Relaxed structures from a DFT study of SiH2Cl2 adsorbed on hydroxylated anatase TiO2(001), with 4.7 terminal OH per nm²

They can include metastable forms and reference structures, such as a clean host or a free molecule. Learned potentials proposed many of the starting structures, and made any amorphous part.

A slab (Cl2H14O78SiTi36), relaxed in r2SCAN+rVV10 with the first 63 atoms held:
131
Lattice="11.3252 0 0 0 11.3252 0 0 0 33" pbc="T T F"
H 8.209 0.358 5
H 1.219 0.565 5.51
H 5.074 3.08 5.616
O 7.602 0.597 5.709
H 11.316 2.146 5.725
O 0.296 0.587 5.818
O 3.492 0.589 5.821
H 3.692 1.567 5.768
H 7.426 2.144 5.76
O 11.254 3.138 5.788
O 4.137 3.077 5.883
O 7.269 3.125 5.881
O 0.017 5.879 6.621
O 3.733 5.895 6.627
O 7.56 5.909 6.598
O 11.28 9.149 6.622
O 3.805 9.166 6.598
O 7.571 9.197 6.658
Ti 11.31 4.165 7.205
Ti 3.755 10.856 7.22
Ti 7.536 10.867 7.233
Ti 3.772 4.221 7.28
Ti 7.527 4.213 7.252
Ti 11.322 10.812 7.269
Ti -0.001 7.499 7.414
Ti 3.772 7.538 7.405
Ti 7.549 7.511 7.417
O 9.453 11.131 7.65
O 5.666 11.151 7.643
O 1.909 3.917 7.657
O 9.411 4.004 7.693
O 5.644 4.198 7.778
O 5.663 7.532 7.775
O 9.434 7.519 7.785
O 1.884 7.566 7.78
O 1.871 10.9 7.752
O 3.765 3.738 9.233
O 7.541 3.722 9.218
O 11.323 3.737 9.187
O 7.551 11.246 9.197
O 11.315 11.25 9.237
O 3.781 11.277 9.204
O 3.774 7.502 9.328
O 7.546 7.479 9.333
O 11.324 7.494 9.337
Ti 1.874 3.714 9.639
Ti 9.431 3.734 9.633
Ti 5.655 11.305 9.639
Ti 9.438 11.298 9.65
Ti 5.659 3.75 9.663
Ti 1.887 7.501 9.727
Ti 5.658 7.518 9.728
Ti 9.437 7.51 9.728
Ti 1.89 11.271 9.658
O 1.877 1.839 10.058
O 5.665 1.846 10.059
O 9.434 1.844 10.06
O 1.883 5.615 10.093
O 5.657 5.631 10.125
O 9.435 5.617 10.103
O 1.894 9.389 10.119
O 5.66 9.404 10.093
O 9.427 9.398 10.096
O 5.65 11.278 11.604
O 1.939 3.737 11.65
O 5.661 3.729 11.696
O 9.359 3.742 11.659
O 1.906 7.494 11.683
O 5.649 7.524 11.698
O 9.409 7.502 11.677
O 1.837 11.289 11.671
O 9.475 11.293 11.656
Ti 5.657 9.415 12.043
Ti 9.468 9.417 12.044
Ti 5.652 1.821 12.08
Ti 1.861 1.863 12.102
Ti 9.451 1.877 12.095
Ti 1.948 5.6 12.077
Ti 5.66 5.589 12.112
Ti 9.357 5.607 12.085
Ti 1.837 9.41 12.054
O 11.318 9.32 12.435
O 7.554 9.428 12.444
O 3.77 1.816 12.505
O 7.544 1.786 12.489
O 11.313 1.959 12.454
O 3.784 5.643 12.542
O 11.322 5.557 12.478
O 3.755 9.447 12.45
O 7.523 5.647 12.556
O 5.664 1.443 13.976
O 9.439 5.829 14.044
O 1.849 9.304 14.023
O 9.46 9.295 14.008
O 5.655 9.443 14.003
O 1.897 1.835 14.06
O 9.396 1.864 14.076
O 1.887 5.803 14.061
O 5.644 5.769 14.108
Ti 11.32 5.672 14.336
Ti 3.755 9.431 14.342
Ti 7.556 9.4 14.347
Ti 11.315 9.491 14.442
Ti 3.774 1.446 14.482
Ti 7.554 1.42 14.452
Ti 0 1.732 14.54
Ti 3.793 6.066 14.534
O 11.304 11.257 14.48
Ti 7.539 6.053 14.569
O 11.32 3.857 14.897
O 0 7.494 15.132
O 3.783 7.734 15.095
O 7.527 7.757 15.143
O 3.673 11.069 15.102
O 7.65 11.067 15.084
O 4.061 2.514 15.872
O 7.157 2.537 15.865
H 11.243 3.748 15.858
H 3.877 3.48 16.033
O 7.639 5.061 16.014
H 6.211 2.533 16.103
H 7.539 4.067 16.053
O 3.691 5.052 16.069
O 11.308 1.821 16.37
H 11.131 5.646 16.441
Si 11.206 7.156 16.744
H 3.185 5.416 16.809
H 11.284 1.021 16.909
Cl 11.277 9.664 16.865
H 9.97 7.316 17.515
Cl 1.617 7.061 17.858

A slab (Cl2H14O78SiTi36), relaxed in r2SCAN+rVV10 with the first 63 atoms held:
131
Lattice="11.3252 0 0 0 11.3252 0 0 0 33" pbc="T T F"
H 8.209 0.358 5
H 1.219 0.565 5.51
H 5.074 3.08 5.616
O 7.602 0.597 5.709
H 11.316 2.146 5.725
O 0.296 0.587 5.818
O 3.492 0.589 5.821
H 3.692 1.567 5.768
H 7.426 2.144 5.76
O 11.254 3.138 5.788
O 4.137 3.077 5.883
O 7.269 3.125 5.881
O 0.017 5.879 6.621
O 3.733 5.895 6.627
O 7.56 5.909 6.598
O 11.28 9.149 6.622
O 3.805 9.166 6.598
O 7.571 9.197 6.658
Ti 11.31 4.165 7.205
Ti 3.755 10.856 7.22
Ti 7.536 10.867 7.233
Ti 3.772 4.221 7.28
Ti 7.527 4.213 7.252
Ti 11.322 10.812 7.269
Ti -0.001 7.499 7.414
Ti 3.772 7.538 7.405
Ti 7.549 7.511 7.417
O 9.453 11.131 7.65
O 5.666 11.151 7.643
O 1.909 3.917 7.657
O 9.411 4.004 7.693
O 5.644 4.198 7.778
O 5.663 7.532 7.775
O 9.434 7.519 7.785
O 1.884 7.566 7.78
O 1.871 10.9 7.752
O 3.765 3.738 9.233
O 7.541 3.722 9.218
O 11.323 3.737 9.187
O 7.551 11.246 9.197
O 11.315 11.25 9.237
O 3.781 11.277 9.204
O 3.774 7.502 9.328
O 7.546 7.479 9.333
O 11.324 7.494 9.337
Ti 1.874 3.714 9.639
Ti 9.431 3.734 9.633
Ti 5.655 11.305 9.639
Ti 9.438 11.298 9.65
Ti 5.659 3.75 9.663
Ti 1.887 7.501 9.727
Ti 5.658 7.518 9.728
Ti 9.437 7.51 9.728
Ti 1.89 11.271 9.658
O 1.877 1.839 10.058
O 5.665 1.846 10.059
O 9.434 1.844 10.06
O 1.883 5.615 10.093
O 5.657 5.631 10.125
O 9.435 5.617 10.103
O 1.894 9.389 10.119
O 5.66 9.404 10.093
O 9.427 9.398 10.096
O 1.894 11.282 11.65
O 5.691 11.287 11.65
O 9.398 11.279 11.641
O 1.877 3.73 11.673
O 5.607 3.747 11.675
O 9.471 3.746 11.669
O 1.879 7.51 11.68
O 5.628 7.508 11.684
O 9.459 7.495 11.679
Ti 1.891 9.419 12.048
Ti 5.698 9.415 12.045
Ti 9.408 9.412 12.038
Ti 1.893 1.853 12.094
Ti 5.667 1.86 12.098
Ti 9.417 1.862 12.076
Ti 1.87 5.609 12.096
Ti 5.589 5.607 12.096
Ti 9.477 5.605 12.106
O 7.547 1.925 12.406
O 7.552 9.308 12.435
O 3.79 9.426 12.449
O 11.318 9.408 12.442
O 0.013 1.783 12.486
O 3.757 1.798 12.525
O 3.753 5.638 12.535
O 7.526 5.625 12.555
O 11.314 5.616 12.561
O 9.452 1.707 13.993
O 5.664 1.806 14.033
O 1.883 5.957 14.022
O 5.695 9.26 14.019
O 9.415 9.29 13.996
O 1.89 9.404 14.005
O 1.864 1.707 14.084
O 5.617 5.767 14.111
O 9.42 5.835 14.104
Ti 3.791 9.411 14.347
Ti 11.32 9.385 14.347
Ti 7.526 5.669 14.427
Ti 7.562 9.445 14.418
Ti 0.003 1.422 14.455
Ti 3.792 1.461 14.526
Ti 7.56 1.678 14.47
Ti 3.742 6.084 14.527
O 7.481 11.206 14.461
Ti 0.004 6.071 14.551
O 7.644 3.793 14.711
O 3.763 7.751 15.146
O 3.844 11.063 15.082
O 11.267 11.068 15.059
O 11.322 7.763 15.172
O 7.532 7.502 15.288
H 7.678 3.682 15.679
O 3.813 2.441 15.98
O 11.119 2.491 15.959
H 0.07 4.026 16.014
O 0.191 5.022 15.961
O 3.455 5.007 15.987
H 3.778 3.427 16.082
O 7.785 1.85 16.304
H 2.545 5.034 16.326
H 10.26 2.373 16.392
Cl 7.956 9.816 16.843
H 7.659 1.084 16.875
Cl 7.06 5.325 17.014
Si 7.51 7.521 16.958
H 6.251 7.849 17.637
H 8.776 7.347 17.677

A slab (Cl2H14O78SiTi36), relaxed in r2SCAN+rVV10 with the first 63 atoms held:
131
Lattice="11.3252 0 0 0 11.3252 0 0 0 33" pbc="T T F"
H 8.209 0.358 5
H 1.219 0.565 5.51
H 5.074 3.08 5.616
O 7.602 0.597 5.709
H 11.316 2.146 5.725
O 0.296 0.587 5.818
O 3.492 0.589 5.821
H 3.692 1.567 5.768
H 7.426 2.144 5.76
O 11.254 3.138 5.788
O 4.137 3.077 5.883
O 7.269 3.125 5.881
O 0.017 5.879 6.621
O 3.733 5.895 6.627
O 7.56 5.909 6.598
O 11.28 9.149 6.622
O 3.805 9.166 6.598
O 7.571 9.197 6.658
Ti 11.31 4.165 7.205
Ti 3.755 10.856 7.22
Ti 7.536 10.867 7.233
Ti 3.772 4.221 7.28
Ti 7.527 4.213 7.252
Ti 11.322 10.812 7.269
Ti -0.001 7.499 7.414
Ti 3.772 7.538 7.405
Ti 7.549 7.511 7.417
O 9.453 11.131 7.65
O 5.666 11.151 7.643
O 1.909 3.917 7.657
O 9.411 4.004 7.693
O 5.644 4.198 7.778
O 5.663 7.532 7.775
O 9.434 7.519 7.785
O 1.884 7.566 7.78
O 1.871 10.9 7.752
O 3.765 3.738 9.233
O 7.541 3.722 9.218
O 11.323 3.737 9.187
O 7.551 11.246 9.197
O 11.315 11.25 9.237
O 3.781 11.277 9.204
O 3.774 7.502 9.328
O 7.546 7.479 9.333
O 11.324 7.494 9.337
Ti 1.874 3.714 9.639
Ti 9.431 3.734 9.633
Ti 5.655 11.305 9.639
Ti 9.438 11.298 9.65
Ti 5.659 3.75 9.663
Ti 1.887 7.501 9.727
Ti 5.658 7.518 9.728
Ti 9.437 7.51 9.728
Ti 1.89 11.271 9.658
O 1.877 1.839 10.058
O 5.665 1.846 10.059
O 9.434 1.844 10.06
O 1.883 5.615 10.093
O 5.657 5.631 10.125
O 9.435 5.617 10.103
O 1.894 9.389 10.119
O 5.66 9.404 10.093
O 9.427 9.398 10.096
O 1.889 11.282 11.649
O 5.683 11.287 11.642
O 9.389 11.279 11.649
O 1.878 3.73 11.673
O 5.619 3.749 11.682
O 9.485 3.745 11.66
O 1.887 7.51 11.679
O 5.625 7.509 11.683
O 9.459 7.494 11.68
Ti 1.876 9.419 12.048
Ti 5.676 9.418 12.04
Ti 9.386 9.407 12.043
Ti 1.885 1.853 12.094
Ti 5.667 1.855 12.099
Ti 9.413 1.865 12.074
Ti 1.89 5.609 12.096
Ti 5.613 5.61 12.104
Ti 9.5 5.599 12.097
O 7.549 1.926 12.399
O 7.534 9.303 12.431
O 3.77 9.43 12.447
O 11.298 9.404 12.443
O 0.007 1.768 12.485
O 3.752 1.809 12.527
O 3.777 5.633 12.543
O 0.012 5.623 12.553
O 7.551 5.626 12.555
O 5.666 1.708 14.02
O 9.452 1.821 14.006
O 1.907 5.962 14.02
O 5.671 9.304 14
O 9.391 9.252 14.014
O 1.868 9.413 14.006
O 1.855 1.708 14.085
O 5.645 5.829 14.13
O 9.452 5.762 14.095
Ti 11.295 9.381 14.34
Ti 7.578 5.667 14.43
Ti 3.766 9.428 14.353
Ti 7.525 9.449 14.415
O 7.603 11.208 14.443
Ti 11.324 1.437 14.459
Ti 3.789 1.458 14.518
Ti 7.573 1.683 14.473
Ti 3.773 6.109 14.524
Ti 0.037 6.059 14.552
O 7.398 3.79 14.708
O 11.219 11.075 15.036
O 3.803 11.068 15.104
O 3.76 7.775 15.153
O 11.321 7.751 15.162
O 7.554 7.498 15.285
H 7.225 3.682 15.661
O 3.835 2.473 15.947
O 11.152 2.491 15.98
H 3.787 3.461 16.046
H 0.125 4.025 16.027
O 0.252 5.019 15.964
O 3.503 5.034 15.993
O 7.707 1.843 16.308
H 2.597 5.072 16.343
H 10.284 2.419 16.406
Cl 7.198 9.821 16.844
H 7.579 1.067 16.866
Cl 8.024 5.313 16.999
Si 7.611 7.517 16.953
H 8.886 7.826 17.61
H 6.356 7.364 17.696

A slab (Cl2H14O78SiTi36), relaxed in r2SCAN+rVV10 with the first 63 atoms held:
131
Lattice="11.3252 0 0 0 11.3252 0 0 0 33" pbc="T T F"
H 8.209 0.358 5
H 1.219 0.565 5.51
H 5.074 3.08 5.616
O 7.602 0.597 5.709
H 11.316 2.146 5.725
O 0.296 0.587 5.818
O 3.492 0.589 5.821
H 3.692 1.567 5.768
H 7.426 2.144 5.76
O 11.254 3.138 5.788
O 4.137 3.077 5.883
O 7.269 3.125 5.881
O 0.017 5.879 6.621
O 3.733 5.895 6.627
O 7.56 5.909 6.598
O 11.28 9.149 6.622
O 3.805 9.166 6.598
O 7.571 9.197 6.658
Ti 11.31 4.165 7.205
Ti 3.755 10.856 7.22
Ti 7.536 10.867 7.233
Ti 3.772 4.221 7.28
Ti 7.527 4.213 7.252
Ti 11.322 10.812 7.269
Ti -0.001 7.499 7.414
Ti 3.772 7.538 7.405
Ti 7.549 7.511 7.417
O 9.453 11.131 7.65
O 5.666 11.151 7.643
O 1.909 3.917 7.657
O 9.411 4.004 7.693
O 5.644 4.198 7.778
O 5.663 7.532 7.775
O 9.434 7.519 7.785
O 1.884 7.566 7.78
O 1.871 10.9 7.752
O 3.765 3.738 9.233
O 7.541 3.722 9.218
O 11.323 3.737 9.187
O 7.551 11.246 9.197
O 11.315 11.25 9.237
O 3.781 11.277 9.204
O 3.774 7.502 9.328
O 7.546 7.479 9.333
O 11.324 7.494 9.337
Ti 1.874 3.714 9.639
Ti 9.431 3.734 9.633
Ti 5.655 11.305 9.639
Ti 9.438 11.298 9.65
Ti 5.659 3.75 9.663
Ti 1.887 7.501 9.727
Ti 5.658 7.518 9.728
Ti 9.437 7.51 9.728
Ti 1.89 11.271 9.658
O 1.877 1.839 10.058
O 5.665 1.846 10.059
O 9.434 1.844 10.06
O 1.883 5.615 10.093
O 5.657 5.631 10.125
O 9.435 5.617 10.103
O 1.894 9.389 10.119
O 5.66 9.404 10.093
O 9.427 9.398 10.096
O 5.645 11.286 11.607
O 9.443 11.294 11.636
O 1.873 3.721 11.671
O 5.669 3.722 11.693
O 9.425 3.723 11.678
O 1.884 7.512 11.671
O 5.657 7.517 11.699
O 9.432 7.509 11.689
O 1.882 11.293 11.656
Ti 1.884 9.413 12.04
Ti 5.655 9.409 12.033
Ti 9.432 9.414 12.032
Ti 5.655 1.83 12.08
Ti 1.885 1.86 12.106
Ti 9.429 1.863 12.094
Ti 1.879 5.611 12.095
Ti 5.668 5.589 12.125
Ti 9.43 5.599 12.125
O 3.769 9.411 12.441
O 7.545 9.408 12.424
O 11.322 9.384 12.436
O 3.764 1.842 12.53
O 7.551 1.808 12.506
O 11.315 1.817 12.547
O 3.776 5.614 12.528
O 11.321 5.591 12.537
O 7.54 5.622 12.573
O 5.669 1.451 13.98
O 1.892 6.029 13.99
O 1.879 9.427 13.994
O 9.435 9.442 13.978
O 5.659 9.471 13.982
O 1.883 1.708 14.088
O 9.411 1.7 14.086
O 5.631 5.783 14.115
O 9.45 5.848 14.068
Ti 7.545 9.404 14.346
Ti 3.77 9.43 14.361
Ti 11.322 9.404 14.351
Ti 3.79 1.422 14.51
Ti 7.544 1.386 14.48
Ti 11.323 1.442 14.515
Ti 0.006 6.077 14.505
Ti 3.77 6.094 14.479
Ti 7.556 6.053 14.56
O 3.81 7.772 15.113
O 7.534 7.773 15.122
O 11.287 7.781 15.124
O 7.583 11.053 15.143
O 11.307 11.107 15.105
O 3.741 11.067 15.16
O 4.059 2.488 15.908
O 7.202 2.504 15.902
O 0.245 5.021 15.907
O 3.413 4.968 15.9
O 11.28 2.48 16.04
H 3.848 3.466 15.971
H 0.082 4.045 16.042
O 7.611 5.053 15.999
H 7.551 4.062 16.053
H 6.266 2.502 16.172
H 2.473 4.97 16.157
H 10.967 2.074 16.862
H 2.109 0.837 17.145
Cl 1.734 9.307 17.456
Si 1.621 11.22 18.16
Cl 10.982 0.367 18.563
H 2.359 11.285 19.432
